Relaxed structures: Fm-3m Au(110) on Pnma MoO3(100)

6 cells of Au(110) on 5 of MoO3(100), with [001] along [02-1]; the film is strained by +2.8% and −2.4% in the plane and −0.1% along its normal. The learned potential PET-MAD placed the film on the substrate, for up to three pairs of terminations. DFT then relaxed up to 6 Å on each side of the interface, with the rest of the substrate held and the rest of the film rigid, and the same atoms of each slab alone.

The strained slab of Fm-3m Au(110) alone (Au48), relaxed in r2SCAN+rVV10:
48
Lattice="-7.3737 3.9015 0 -3.6869 -7.8029 0 0 0 23.04" pbc="T T F"
Au -5.785 -5.609 6.561
Au -9.473 -3.657 6.56
Au -4.557 -3.009 6.56
Au -8.243 -1.055 6.56
Au -3.327 -0.407 6.56
Au -7.017 1.544 6.56
Au -3.328 -5.283 7.81
Au -7.016 -3.333 7.809
Au -2.1 -2.682 7.813
Au -5.785 -0.732 7.81
Au -0.87 -0.081 7.811
Au -4.558 1.87 7.807
Au -5.788 -5.606 9.369
Au -9.476 -3.657 9.368
Au -4.56 -3.005 9.369
Au -8.246 -1.056 9.369
Au -3.33 -0.403 9.369
Au -7.016 1.544 9.369
Au -3.331 -5.28 10.771
Au -7.019 -3.329 10.771
Au -2.102 -2.679 10.771
Au -5.788 -0.728 10.772
Au -0.873 -0.078 10.771
Au -4.56 1.873 10.771
Au -5.79 -5.604 12.265
Au -9.477 -3.653 12.265
Au -4.561 -3.003 12.265
Au -8.248 -1.052 12.265
Au -3.332 -0.402 12.265
Au -7.019 1.549 12.265
Au -3.334 -5.279 13.672
Au -7.021 -3.329 13.672
Au -2.105 -2.678 13.672
Au -5.792 -0.727 13.672
Au -0.876 -0.077 13.672
Au -4.563 1.874 13.672
Au -5.79 -5.61 15.259
Au -9.477 -3.66 15.259
Au -4.561 -3.009 15.259
Au -8.248 -1.059 15.259
Au -3.332 -0.408 15.259
Au -7.019 1.542 15.259
Au -3.329 -5.286 16.512
Au -7.016 -3.336 16.512
Au -2.1 -2.685 16.512
Au -5.787 -0.735 16.512
Au -0.872 -0.084 16.512
Au -4.558 1.866 16.512
